Relaxed point defects in MgTe (P63/mmc)

Each is one defect in a periodic cell, named by the atoms that it adds and removes. Nearby atoms may have rearranged, and its site needn't be the most stable one. Unless it was free, the lattice is the bulk crystal's, which may come from another functional.

One Te vacancy (Mg24Te23, charge -2), relaxed in r2SCAN+rVV10:
47
Lattice="8.3815 0 -6.8394 -4.1907 7.2586 -6.8394 4.1907 7.2586 6.8394" pbc="T T T"
Mg 4.091 8.229 -10.721
Mg 6.18 3.689 -10.137
Te 4.107 4.795 -8.561
Te 6.252 8.45 -8.479
Te 2.013 8.444 -8.399
Mg 4.194 7.131 -6.959
Mg 2.205 3.602 -6.866
Mg -0.081 7.244 -6.794
Mg 8.369 7.232 -6.846
Mg 2.039 10.855 -6.776
Mg 6.304 10.89 -6.818
Mg 7.168 3.028 -6.323
Te 4.366 2.419 -5.157
Te 6.37 5.895 -5.15
Te 2.132 6.052 -5.12
Te -2.189 6.201 -5.109
Te -0.145 9.694 -5.087
Te 4.2 9.703 -5.079
Te 8.398 9.712 -5.146
Te 6.359 13.46 -5.113
Mg 2.108 3.643 -3.463
Mg 4.237 7.203 -3.46
Mg 8.326 7.208 -3.471
Mg 4.244 0.036 -3.433
Mg 10.203 3.551 -3.41
Mg -0.025 7.261 -3.418
Mg 2.075 10.901 -3.38
Mg 6.306 11.002 -3.407
Mg 6.38 3.562 -3.271
Te 10.412 8.414 -1.863
Te 2.105 1.186 -1.845
Te -0.026 4.819 -1.786
Te 4.176 4.799 -1.707
Te 6.268 8.433 -1.743
Te 2.072 8.456 -1.715
Te -0.053 12.106 -1.728
Te 4.141 12.108 -1.682
Te 8.363 4.86 -1.579
Mg 1.97 3.488 -0.072
Mg 4.19 7.25 -0.045
Mg 8.434 7.303 0.004
Mg 2.057 10.965 0.029
Te 2.038 5.927 1.657
Te 6.282 6.054 1.706
Te 4.212 9.688 1.651
Mg 4.127 7.234 3.352
Mg 4.186 7.355 6.684

One Te vacancy (Mg24Te23, charge -1, atomic moments summing to 0.3 μB), relaxed in r2SCAN+rVV10:
47
Lattice="8.3815 0 -6.8394 -4.1907 7.2586 -6.8394 4.1907 7.2586 6.8394" pbc="T T T"
Mg 4.077 8.148 -10.723
Mg 6.189 3.678 -10.131
Te 4.116 4.803 -8.558
Te 6.229 8.472 -8.573
Te 2.042 8.453 -8.486
Mg 4.187 7.149 -6.967
Mg 2.198 3.612 -6.861
Mg -0.065 7.22 -6.806
Mg 8.359 7.244 -6.85
Mg 2.072 10.862 -6.812
Mg 6.286 10.88 -6.83
Mg 7.059 3.057 -6.35
Te 6.336 5.935 -5.175
Te 8.387 9.688 -5.152
Te 4.295 2.406 -5.119
Te -2.174 6.148 -5.088
Te 2.105 6.055 -5.116
Te -0.076 9.689 -5.12
Te 4.196 9.694 -5.112
Te 6.314 13.405 -5.149
Mg 4.217 7.239 -3.469
Mg 8.313 7.229 -3.46
Mg 4.207 0.014 -3.421
Mg 2.089 3.635 -3.443
Mg 10.395 3.632 -3.393
Mg -0.023 7.246 -3.413
Mg 2.099 10.889 -3.399
Mg 6.314 10.99 -3.408
Mg 6.288 3.611 -3.314
Te 10.435 8.433 -1.777
Te 2.082 1.196 -1.741
Te -0.024 4.787 -1.69
Te 4.175 4.827 -1.711
Te 8.363 4.84 -1.683
Te 6.261 8.447 -1.735
Te 2.065 8.451 -1.715
Te -0.028 12.089 -1.727
Te 4.152 12.093 -1.693
Mg 2.088 3.58 -0.054
Mg 4.193 7.27 -0.029
Mg 8.395 7.281 -0.004
Mg 2.082 10.924 0.037
Te 2.065 5.985 1.687
Te 6.279 6.05 1.706
Te 4.203 9.686 1.685
Mg 4.15 7.26 3.382
Mg 4.175 7.251 6.723

One interstitial Te atom (Mg24Te25, charge -2), loosely relaxed in r2SCAN+rVV10:
49
Lattice="8.3815 0 -6.8394 -4.1907 7.2586 -6.8394 4.1907 7.2586 6.8394" pbc="T T T"
Mg 4.299 7.302 -10.363
Te 4.129 4.816 -8.472
Te 2.044 8.491 -8.464
Te 6.273 8.46 -8.531
Mg 0.135 7.248 -6.924
Mg 8.365 7.216 -6.863
Mg 4.16 7.279 -6.855
Mg 6.328 10.907 -6.86
Mg 6.268 3.652 -6.797
Mg 2.126 10.884 -6.793
Te -2.06 8.482 -5.979
Te 4.189 2.484 -5.265
Te 2.066 6.106 -5.097
Te 6.203 6.108 -5.13
Te 8.376 9.566 -5.135
Te 4.31 9.738 -5.136
Te 6.362 13.333 -5.108
Te 7.944 2.673 -4.721
Te -2.104 5.539 -4.71
Te 0.481 9.951 -4.692
Mg 4.287 0.053 -3.56
Mg 2 3.68 -3.56
Mg -0.12 7.358 -3.54
Mg -2.103 10.752 -3.538
Mg 8.333 7.169 -3.438
Mg 4.136 7.344 -3.429
Mg 6.388 10.895 -3.436
Mg 6.019 3.786 -3.28
Mg 10.467 10.571 -3.282
Mg 2.39 11.051 -3.27
Te 2.077 1.196 -2.451
Te 6.275 8.461 -1.769
Te 4.078 4.852 -1.676
Te 10.482 8.359 -1.68
Te 4.27 12.162 -1.666
Te -0.028 4.785 -1.638
Te 8.391 4.879 -1.649
Te 2.118 8.428 -1.638
Te 0.033 12.113 -1.627
Mg 2.001 3.737 -0.097
Mg 4.203 7.271 -0.02
Mg 8.363 7.267 -0.018
Mg 2.075 10.868 0.046
Mg 6.289 10.855 -0.009
Te 6.359 6.026 1.566
Te 4.137 9.653 1.571
Te 2.078 5.999 1.724
Mg 4.187 7.14 3.262
Mg 4.161 7.176 6.727

One interstitial Te atom (Mg24Te25, charge -1, atomic moments summing to 0.5 μB), loosely relaxed in r2SCAN+rVV10:
49
Lattice="8.3815 0 -6.8394 -4.1907 7.2586 -6.8394 4.1907 7.2586 6.8394" pbc="T T T"
Mg 0.217 7.177 -10.315
Mg 4.205 7.243 -10.172
Mg 6.261 10.889 -10.171
Te 4.172 4.831 -8.504
Te 6.276 8.46 -8.456
Te 2.034 8.416 -8.436
Mg 2.129 3.614 -6.831
Mg 6.384 3.644 -6.817
Mg 4.258 7.257 -6.797
Mg 8.349 7.31 -6.789
Mg 2.046 10.789 -6.81
Mg 6.256 10.838 -6.791
Mg 0.154 7.077 -6.668
Mg 8.154 14.47 -6.687
Te 4.358 2.487 -5.349
Te 2.187 6.107 -5.082
Te 6.301 6.072 -5.078
Te 4.216 9.678 -5.074
Te 8.375 9.674 -5.077
Te 6.305 13.242 -5.071
Te 8.233 2.496 -4.812
Te -2.055 5.89 -4.797
Te 0.139 9.79 -4.808
Mg 2.027 3.859 -3.494
Mg 4.218 7.315 -3.357
Mg 8.329 7.251 -3.365
Mg 6.317 10.833 -3.366
Mg 6.181 3.635 -3.339
Mg 0.01 7.293 -3.327
Mg 10.52 10.794 -3.339
Mg 2.149 10.962 -3.332
Te 2.103 1.221 -3.097
Te 4.123 4.808 -1.712
Te 8.384 4.839 -1.654
Te 10.499 8.416 -1.715
Te 6.276 8.458 -1.702
Te 4.192 12.145 -1.708
Te 0.042 4.816 -1.606
Te 2.081 8.452 -1.648
Te -0.034 12.146 -1.601
Te 2.099 1.204 -0.21
Mg 8.367 7.238 0.018
Mg 4.187 7.281 0.019
Mg 2.032 10.978 0.032
Mg 2.133 3.849 0.162
Te 6.272 5.883 1.498
Te 4.075 9.797 1.491
Te 2.049 6.096 1.751
Mg 4.04 7.094 3.368

One interstitial Mg atom (Mg25Te24, charge +2), loosely relaxed in r2SCAN+rVV10:
49
Lattice="8.3815 0 -6.8394 -4.1907 7.2586 -6.8394 4.1907 7.2586 6.8394" pbc="T T T"
Mg 3.971 7.142 -10.18
Te 6.249 8.448 -8.781
Te 4.126 4.784 -8.553
Te 2.06 8.476 -8.543
Mg 6.162 3.644 -6.88
Mg 0.178 7.103 -6.9
Mg 4.185 7.254 -6.866
Mg 8.347 7.253 -6.872
Mg 6.264 10.861 -6.871
Te 6.269 6.067 -5.187
Mg -2.127 8.45 -5.193
Te 4.197 9.665 -5.188
Te 8.354 9.657 -5.19
Te 4.156 2.404 -5.064
Te 8.213 2.524 -5.12
Te -2.09 5.852 -5.133
Te 2.135 6.021 -5.128
Te 0.133 9.753 -5.129
Te 6.245 13.282 -5.127
Mg 2.072 3.61 -3.389
Mg 6.188 3.698 -3.366
Mg 10.429 3.836 -3.364
Mg 0.16 7.125 -3.365
Mg 4.213 7.268 -3.438
Mg 8.319 7.27 -3.441
Mg 6.266 10.827 -3.447
Mg 10.426 10.771 -3.376
Mg 2.174 10.891 -3.38
Mg 4.165 14.506 -3.388
Te -0.058 4.806 -1.71
Te 4.169 4.865 -1.702
Te 8.334 4.869 -1.7
Te 2.107 8.436 -1.714
Te 6.257 8.449 -1.707
Te 10.395 8.438 -1.704
Te 4.196 12.036 -1.717
Te -0.01 12.054 -1.718
Te 2.059 1.187 -1.471
Mg 2.056 3.858 -0.06
Mg 12.343 7.108 -0.09
Mg 6.329 3.689 -0.038
Mg 4.208 7.272 0.023
Mg 8.319 7.267 0.031
Mg 2.106 10.771 -0.05
Mg 6.269 10.829 0.025
Te 2.085 6.096 1.714
Te 6.28 6.06 1.774
Te 4.197 9.653 1.771
Mg 4.18 7.247 3.444

Mg in place of one Te atom (Mg25Te23, charge +4), loosely relaxed in r2SCAN+rVV10:
48
Lattice="8.3815 0 -6.8394 -4.1907 7.2586 -6.8394 4.1907 7.2586 6.8394" pbc="T T T"
Mg 4.145 7.027 -10.195
Te 6.223 8.422 -8.664
Te 4.047 4.784 -8.58
Te 2.08 8.411 -8.649
Mg 5.874 3.58 -6.97
Mg 4.062 7.255 -6.9
Mg 6.347 10.812 -6.866
Mg 0.024 7.122 -6.845
Te 6.134 6.108 -5.167
Te 0.053 9.617 -5.17
Te 4.2 9.682 -5.246
Te 6.281 13.296 -5.223
Te 4.175 2.361 -5.082
Mg 8.384 4.702 -5.139
Te 2.06 6.007 -5.054
Te 8.394 9.644 -5.132
Te -2.077 6.03 -5.03
Mg 6.232 10.84 -3.47
Mg 2.087 3.598 -3.367
Mg 0.016 7.279 -3.432
Mg 4.111 7.364 -3.409
Mg 10.427 10.818 -3.389
Mg 2.168 10.858 -3.447
Mg 4.17 14.382 -3.403
Mg 5.923 3.579 -3.287
Mg 8.408 7.4 -3.346
Mg -1.681 10.841 -3.302
Te 8.389 4.64 -2.195
Te 4.189 4.935 -1.721
Te 2.081 8.457 -1.703
Te 6.269 8.457 -1.718
Te 0.122 12.045 -1.671
Te 4.185 12.011 -1.706
Te 2.093 1.154 -1.589
Te 10.509 8.418 -1.615
Te -0.025 4.627 -1.236
Mg 2.476 3.581 -0.123
Mg -0.054 7.402 -0.086
Mg 0.034 14.291 -0.058
Mg 6.299 3.606 -0.047
Mg 8.361 7.291 0.012
Mg 4.257 7.355 -0.016
Mg 6.216 10.854 0.036
Mg 2.156 10.84 0.051
Te 6.339 6.014 1.639
Te 2.268 6.088 1.74
Te 4.2 9.674 1.828
Mg 4.31 7.255 3.487

Mg in place of one Te atom (Mg25Te23, charge -2), relaxed in r2SCAN+rVV10:
48
Lattice="8.3815 0 -6.8394 -4.1907 7.2586 -6.8394 4.1907 7.2586 6.8394" pbc="T T T"
Mg 4.372 7.24 -10.328
Mg 0.071 7.276 -10.288
Mg 6.113 10.849 -10.11
Te 4.217 4.843 -8.554
Te 2.088 8.49 -8.529
Te 6.33 8.446 -8.437
Mg 0.026 7.269 -6.868
Mg 4.159 7.3 -6.86
Mg 6.406 3.776 -6.797
Mg -4.027 7.29 -6.785
Mg 8.385 7.251 -6.799
Mg 6.265 10.902 -6.769
Te 4.244 2.456 -5.169
Te -1.983 5.931 -5.182
Te 2.131 6.064 -5.15
Mg 8.27 2.333 -5.115
Te 6.254 6.18 -5.09
Te -0.168 9.675 -5.131
Te 4.123 9.734 -5.091
Te 8.413 9.697 -5.117
Te 6.327 13.299 -5.093
Mg 2.118 3.599 -3.495
Mg 6.422 3.761 -3.451
Mg -0.011 7.273 -3.475
Mg 4.17 7.295 -3.43
Mg 8.403 7.273 -3.401
Mg 2.017 10.904 -3.421
Mg 6.281 10.905 -3.409
Te 2.145 1.148 -1.848
Te 0.011 4.894 -1.843
Te 4.165 4.814 -1.733
Te 10.489 8.447 -1.74
Te 2.075 8.455 -1.718
Te 6.267 8.467 -1.712
Te -0.037 12.08 -1.691
Te 4.183 12.072 -1.712
Te 8.348 4.925 -1.555
Mg 1.958 3.534 -0.148
Mg 6.203 3.607 0
Mg 4.171 7.184 -0.004
Mg 8.435 7.312 0.034
Mg 2.124 10.838 -0.003
Mg 6.314 10.874 -0.015
Te 2.022 5.93 1.697
Te 6.262 6.035 1.712
Te 4.221 9.59 1.665
Mg 4.142 7.201 3.423
Mg 2.123 10.829 3.426

Mg in place of one Te atom (Mg25Te23, charge -4), relaxed in r2SCAN+rVV10:
48
Lattice="8.3815 0 -6.8394 -4.1907 7.2586 -6.8394 4.1907 7.2586 6.8394" pbc="T T T"
Mg 4.19 7.299 -13.53
Mg 4.146 7.234 -10.435
Mg 6.322 3.596 -10.19
Te 4.146 4.812 -8.551
Te 2.005 8.394 -8.559
Te 6.26 8.479 -8.637
Mg 4.185 7.305 -6.916
Mg 2.143 10.85 -6.907
Mg 6.277 10.864 -6.912
Mg 2.081 3.635 -6.819
Mg 0.023 7.24 -6.816
Mg 8.346 7.306 -6.843
Mg 6.252 3.589 -6.667
Te 4.262 9.703 -5.159
Te 4.065 2.407 -5.126
Mg 8.395 2.423 -5.123
Te -1.965 5.944 -5.118
Te 2.182 6.069 -5.125
Te 6.263 6.204 -5.148
Te 0.223 9.67 -5.135
Te 8.441 9.741 -5.142
Te 6.21 13.205 -5.137
Mg 6.316 3.608 -3.569
Mg 8.376 7.283 -3.451
Mg 2.071 3.63 -3.353
Mg 0.029 7.195 -3.422
Mg 4.199 7.271 -3.436
Mg 2.134 10.876 -3.435
Mg 6.286 10.868 -3.444
Te 2.097 1.164 -1.707
Te 4.164 4.799 -1.701
Te 8.344 4.861 -1.718
Te 2.066 8.448 -1.713
Te 10.369 8.419 -1.709
Te 6.225 8.454 -1.71
Te 4.156 12.044 -1.713
Te -0.043 12.086 -1.722
Te -0.004 4.798 -1.63
Mg 8.354 7.221 0.011
Mg 4.199 7.288 0.009
Mg 2.114 10.882 0.009
Mg 2.151 3.62 0.188
Te 6.268 6.039 1.707
Te 2.2 6.241 1.712
Te 4.246 9.722 1.73
Mg 2.128 3.681 3.226
Mg 8.339 7.251 3.404
Mg 4.185 7.313 3.481

Mg in place of one Te atom (Mg25Te23, charge +1, atomic moments summing to 0.3 μB), relaxed in r2SCAN+rVV10:
48
Lattice="8.3815 0 -6.8394 -4.1907 7.2586 -6.8394 4.1907 7.2586 6.8394" pbc="T T T"
Mg 4.331 7.052 -10.272
Mg 0.005 7.256 -10.256
Te 2.164 8.522 -8.737
Te 6.284 8.481 -8.609
Te 4.156 4.81 -8.545
Mg 0.043 7.256 -6.876
Mg 4.142 7.316 -6.885
Mg 6.199 3.842 -6.826
Mg 6.271 10.867 -6.841
Te 2.103 6.077 -5.156
Te 6.257 6.202 -5.156
Te -0.014 9.667 -5.163
Te 4.156 9.721 -5.171
Te 6.281 13.267 -5.16
Mg 8.025 2.204 -5.116
Te 4.158 2.428 -5.102
Te -1.978 5.942 -5.11
Te 8.412 9.669 -5.11
Mg 6.106 3.865 -3.456
Mg 2.073 3.62 -3.423
Mg 0.041 7.261 -3.422
Mg 4.167 7.328 -3.44
Mg 8.404 7.293 -3.391
Mg -2.004 10.914 -3.377
Mg 2.116 10.896 -3.438
Mg 6.274 10.869 -3.429
Te 8.372 4.822 -1.813
Te 0.012 4.826 -1.659
Te 4.154 4.89 -1.707
Te 2.105 8.471 -1.713
Te 6.281 8.474 -1.71
Te 0.03 12.036 -1.719
Te 4.197 12.084 -1.718
Te 2.079 1.205 -1.606
Te 10.557 8.495 -1.534
Mg 6.289 3.633 -0.048
Mg 2.158 3.692 -0.047
Mg 0.024 7.292 -0.005
Mg 4.21 7.267 0.011
Mg 8.384 7.259 -0.01
Mg 2.148 10.829 0.014
Mg 6.267 10.879 0.006
Mg 0.112 14.242 0.031
Te 2.083 6.042 1.733
Te 6.294 6.052 1.706
Te 4.213 9.623 1.742
Mg 4.2 7.256 3.461
Mg 2.125 10.812 3.46

Mg in place of one Te atom (Mg25Te23, charge +3, atomic moments summing to 0.3 μB), relaxed in r2SCAN+rVV10:
48
Lattice="8.3815 0 -6.8394 -4.1907 7.2586 -6.8394 4.1907 7.2586 6.8394" pbc="T T T"
Mg 4.16 7.084 -10.192
Te 4.092 4.791 -8.563
Te 2.089 8.428 -8.621
Te 6.228 8.442 -8.634
Mg 5.965 3.562 -6.948
Mg 4.104 7.26 -6.881
Mg 6.307 10.854 -6.862
Mg 0.015 7.162 -6.835
Te 6.223 6.084 -5.163
Te 0.04 9.63 -5.153
Te 4.202 9.685 -5.201
Te 6.293 13.325 -5.194
Te 4.163 2.359 -5.101
Mg 8.376 4.384 -5.139
Te 2.082 6.021 -5.088
Te -2.088 6.056 -5.054
Te 8.391 9.653 -5.133
Mg 6.253 10.861 -3.454
Mg 2.068 3.612 -3.39
Mg 0.018 7.223 -3.394
Mg 4.13 7.338 -3.41
Mg 8.389 7.358 -3.371
Mg 10.46 10.845 -3.396
Mg 2.151 10.862 -3.434
Mg 4.177 14.42 -3.411
Mg 6.004 3.556 -3.316
Mg -1.764 10.839 -3.305
Te 8.387 4.728 -1.981
Te 4.192 4.902 -1.73
Te 2.083 8.455 -1.702
Te 6.27 8.463 -1.721
Te 4.183 12.042 -1.704
Te 0.089 12.058 -1.678
Te 2.087 1.176 -1.617
Te 10.505 8.434 -1.643
Te -0.021 4.715 -1.434
Mg 2.409 3.581 -0.116
Mg -0.032 7.358 -0.058
Mg 0.022 14.353 -0.057
Mg 6.312 3.622 -0.031
Mg 8.358 7.229 -0.03
Mg 4.243 7.317 -0.025
Mg 2.138 10.852 0.04
Mg 6.233 10.856 0.021
Te 6.31 6.024 1.671
Te 2.174 6.052 1.733
Te 4.194 9.649 1.779
Mg 4.276 7.247 3.468

Mg in place of one Te atom (Mg25Te23, charge -1, atomic moments summing to 0.8 μB), relaxed in r2SCAN+rVV10:
48
Lattice="8.3815 0 -6.8394 -4.1907 7.2586 -6.8394 4.1907 7.2586 6.8394" pbc="T T T"
Mg 4.183 7.188 -10.288
Te 4.169 4.822 -8.55
Te 6.289 8.464 -8.583
Te 2.064 8.439 -8.55
Mg 4.189 7.286 -6.866
Mg 2.116 10.876 -6.865
Mg 6.273 10.875 -6.874
Mg 6.229 3.648 -6.813
Mg 0.023 7.261 -6.83
Mg 8.375 7.281 -6.845
Mg 8.382 14.457 -6.815
Te 4.144 2.415 -5.13
Mg 8.355 2.397 -5.129
Te -2.042 6.005 -5.127
Te 2.127 6.046 -5.127
Te 6.278 6.111 -5.14
Te 0.083 9.683 -5.122
Te 4.208 9.692 -5.146
Te 8.396 9.703 -5.138
Te 6.261 13.266 -5.133
Mg -2.071 3.61 -3.399
Mg 2.08 3.62 -3.39
Mg 6.237 3.656 -3.45
Mg 0.019 7.237 -3.421
Mg 4.195 7.273 -3.436
Mg 8.396 7.272 -3.436
Mg 2.12 10.883 -3.428
Mg 6.274 10.874 -3.436
Te 2.098 1.187 -1.695
Te 0 4.836 -1.682
Te 4.182 4.837 -1.709
Te 8.365 4.848 -1.729
Te 10.438 8.448 -1.718
Te 2.096 8.464 -1.713
Te 6.267 8.463 -1.719
Te -0.003 12.086 -1.716
Te 4.18 12.077 -1.705
Mg 8.379 7.241 -0.006
Mg 4.201 7.277 0.003
Mg 2.113 10.878 0.01
Mg 6.271 10.88 0.012
Mg 2.144 3.642 0.056
Te 6.284 6.045 1.707
Te 2.144 6.116 1.697
Te 4.214 9.683 1.722
Mg 2.135 3.662 3.359
Mg 4.196 7.278 3.439
Mg 8.367 7.261 3.421

Mg in place of one Te atom (Mg25Te23, charge -3, atomic moments summing to 0.3 μB), relaxed in r2SCAN+rVV10:
48
Lattice="8.3815 0 -6.8394 -4.1907 7.2586 -6.8394 4.1907 7.2586 6.8394" pbc="T T T"
Mg 4.086 7.286 -10.324
Te 4.155 4.813 -8.552
Te 6.278 8.464 -8.593
Te 1.978 8.382 -8.508
Mg 4.211 7.276 -6.874
Mg 2.165 10.854 -6.876
Mg 6.291 10.865 -6.909
Mg 6.269 3.516 -6.781
Mg 2.096 3.65 -6.819
Mg -0.012 7.243 -6.795
Mg 8.36 7.285 -6.843
Te 4.114 2.4 -5.119
Mg 8.433 2.441 -5.127
Te -2.055 6.034 -5.135
Te 2.176 6.067 -5.12
Te 6.296 6.089 -5.13
Te 0.222 9.688 -5.127
Te 4.287 9.679 -5.137
Te 8.435 9.734 -5.143
Te 6.226 13.243 -5.143
Mg 6.238 3.544 -3.48
Mg 8.363 7.25 -3.469
Mg -2.067 3.634 -3.395
Mg 2.081 3.638 -3.355
Mg 0.015 7.222 -3.424
Mg 4.214 7.248 -3.425
Mg 2.16 10.863 -3.429
Mg 6.304 10.872 -3.443
Te 8.35 4.807 -1.75
Te 10.343 8.406 -1.759
Te 2.054 1.191 -1.672
Te -0.007 4.824 -1.673
Te 4.171 4.811 -1.688
Te 2.072 8.451 -1.713
Te 6.247 8.455 -1.709
Te -0.028 12.09 -1.736
Te 4.165 12.066 -1.716
Mg 8.351 7.203 -0.01
Mg 4.202 7.318 0.003
Mg 2.103 10.907 -0.001
Mg 12.47 7.261 0.061
Mg 2.162 3.683 0.178
Te 6.281 6.045 1.707
Te 2.215 6.231 1.7
Te 4.246 9.753 1.709
Mg 2.183 3.659 3.235
Mg 8.321 7.257 3.425
Mg 4.199 7.33 3.452

Te in place of one Mg atom (Mg47Te49, charge +2), relaxed in r2SCAN+rVV10:
96
Lattice="0 0 13.6788 12.5722 7.2586 0 0 14.5171 0" pbc="T T T"
Te 0.001 -0.001 0
Mg 6.287 3.629 0
Mg 0 7.258 0
Mg 8.317 7.254 0.002
Mg 2.131 10.835 -0.001
Mg 6.287 10.887 0.001
Mg 10.441 10.94 0.002
Mg 4.256 14.521 -0.001
Mg 8.381 14.517 0.002
Mg 10.45 18.089 0.002
Te 4.197 2.426 1.702
Te 6.283 6.045 1.718
Te 2.098 6.051 1.724
Te 0.004 9.663 1.704
Te 4.19 9.678 1.719
Te 8.369 9.682 1.707
Te 12.57 9.726 1.725
Te 2.135 13.29 1.723
Te 6.285 13.308 1.724
Te 10.477 13.306 1.72
Te 8.38 16.938 1.716
Te 10.448 20.547 1.734
Mg 6.296 3.634 3.426
Mg 0.002 7.245 3.429
Mg 4.194 7.258 3.43
Mg 6.275 10.896 3.429
Mg 8.381 14.519 3.428
Mg 2.175 3.654 3.46
Mg 8.323 7.313 3.456
Mg 2.077 10.808 3.459
Mg 10.391 10.91 3.46
Mg 0.001 14.516 3.541
Mg 4.253 14.58 3.46
Mg 10.501 18.063 3.456
Te 2.112 1.218 5.14
Te 2.096 8.445 5.15
Te 6.27 8.481 5.148
Te 10.465 8.475 5.137
Te 0.001 12.081 5.137
Te 4.171 12.111 5.1
Te 12.571 12.073 5.099
Te 8.403 19.365 5.092
Te 4.211 4.845 5.154
Te 8.361 12.108 5.152
Te 6.303 15.741 5.155
Te 10.479 15.703 5.15
Mg 0.001 -0.001 6.84
Mg 2.095 3.634 6.841
Mg 6.287 3.628 6.84
Mg 0.001 7.258 6.84
Mg 4.193 7.259 6.838
Mg 8.377 7.257 6.836
Mg 2.1 10.885 6.839
Mg 6.286 10.887 6.84
Mg 10.473 10.889 6.84
Mg 4.196 14.519 6.843
Mg 8.38 14.516 6.842
Mg 10.477 18.141 6.839
Te -0.001 2.435 8.542
Te 6.27 6.034 8.524
Te 10.461 6.041 8.539
Te 2.095 6.072 8.53
Te 4.213 9.666 8.528
Te 2.11 13.299 8.543
Te 6.303 13.293 8.532
Te 10.477 13.331 8.529
Te 8.363 16.929 8.526
Te 4.17 2.411 8.588
Te 0.002 9.702 8.58
Te 8.402 9.664 8.579
Mg 0 -0.001 10.138
Mg 2.072 3.712 10.224
Mg 8.32 7.196 10.219
Mg 2.181 10.864 10.22
Mg 10.496 10.967 10.22
Mg 4.251 14.461 10.224
Mg 10.398 18.121 10.219
Mg 6.277 3.624 10.253
Mg -0.001 7.271 10.251
Mg 4.192 7.256 10.252
Mg 6.298 10.879 10.251
Mg 8.379 14.517 10.25
Te 2.126 1.229 11.945
Te 4.194 4.837 11.963
Te 2.096 8.47 11.959
Te 6.288 8.467 11.955
Te 10.438 8.485 11.958
Te 0.002 12.048 11.954
Te 4.205 12.091 11.973
Te 8.382 12.096 11.961
Te 12.569 12.111 11.976
Te 6.29 15.729 11.962
Te 10.475 15.724 11.955
Te 8.377 19.349 11.978
Mg 2.123 3.687 13.677
Mg 4.192 7.258 13.677

One Te vacancy (Mg48Te47, charge +2), relaxed in r2SCAN+rVV10:
95
Lattice="0 0 13.6788 12.5722 7.2586 0 0 14.5171 0" pbc="T T T"
Te 4.136 2.433 1.71
Te 2.084 5.996 1.711
Te 6.292 6.05 1.71
Te 10.52 6.084 1.709
Te 4.19 9.682 1.708
Te 8.433 9.696 1.709
Te 2.052 13.348 1.711
Te 6.275 13.308 1.709
Te 10.488 13.251 1.711
Te 8.381 16.932 1.708
Te 12.569 16.929 1.709
Mg 6.304 3.639 3.428
Mg 0 7.266 3.428
Mg 4.211 7.268 3.429
Mg 8.377 7.253 3.427
Mg 2.095 10.866 3.428
Mg 6.266 10.898 3.431
Mg 4.195 14.513 3.429
Mg 8.362 14.525 3.429
Mg 10.476 18.122 3.428
Mg 2.311 3.753 3.561
Mg 10.264 11.009 3.56
Mg -0.001 14.271 3.56
Te 2.048 1.238 5.04
Te 0.002 4.785 5.037
Te 10.528 8.496 5.036
Te 2.108 8.446 5.124
Te 6.303 8.484 5.125
Te 4.167 12.101 5.126
Te 6.272 15.745 5.123
Te 10.469 15.703 5.127
Te 8.407 19.359 5.123
Te 4.26 4.876 5.205
Te 0.001 12.019 5.199
Te 8.317 12.135 5.203
Mg 0.001 7.251 6.833
Mg 8.389 7.26 6.832
Mg 4.185 14.52 6.832
Mg 0 0.004 6.863
Mg 2.089 3.624 6.864
Mg 4.204 7.281 6.86
Mg 2.111 10.864 6.859
Mg 6.259 10.885 6.859
Mg 10.484 10.884 6.863
Mg 8.369 14.54 6.859
Mg 6.313 18.143 6.859
Mg 10.462 18.124 6.859
Te 2.076 6.04 8.55
Te 6.307 6.058 8.549
Te 10.473 6.068 8.549
Te -0.001 9.655 8.549
Te 4.191 9.676 8.549
Te 8.397 9.662 8.548
Te 12.569 9.676 8.55
Te 2.097 13.327 8.549
Te 6.265 13.316 8.548
Te 10.495 13.297 8.549
Te 4.173 16.921 8.549
Te 8.38 16.936 8.549
Mg 0.002 0.004 10.235
Mg 2.089 3.625 10.235
Mg 4.204 7.281 10.239
Mg 2.11 10.864 10.239
Mg 6.26 10.884 10.238
Mg 10.483 10.883 10.235
Mg 8.368 14.54 10.238
Mg 6.313 18.144 10.239
Mg 10.462 18.123 10.239
Mg 0.001 7.251 10.265
Mg 8.388 7.261 10.266
Mg 4.185 14.519 10.265
Te 4.259 4.877 11.894
Te 0.002 12.019 11.899
Te 8.316 12.135 11.895
Te 2.107 8.445 11.975
Te 6.303 8.484 11.974
Te 4.166 12.102 11.972
Te 6.272 15.744 11.973
Te 10.468 15.703 11.97
Te 8.407 19.358 11.974
Te 2.047 1.237 12.059
Te 0.002 4.785 12.063
Te 10.527 8.496 12.061
Mg 2.31 3.753 13.538
Mg 10.263 11.009 13.539
Mg 0 14.271 13.538
Mg 6.304 3.639 13.669
Mg -0.001 7.266 13.67
Mg 4.21 7.268 13.67
Mg 8.377 7.254 13.67
Mg 2.095 10.867 13.67
Mg 6.267 10.899 13.667
Mg 4.195 14.512 13.669
Mg 8.362 14.525 13.668
Mg 10.477 18.122 13.668
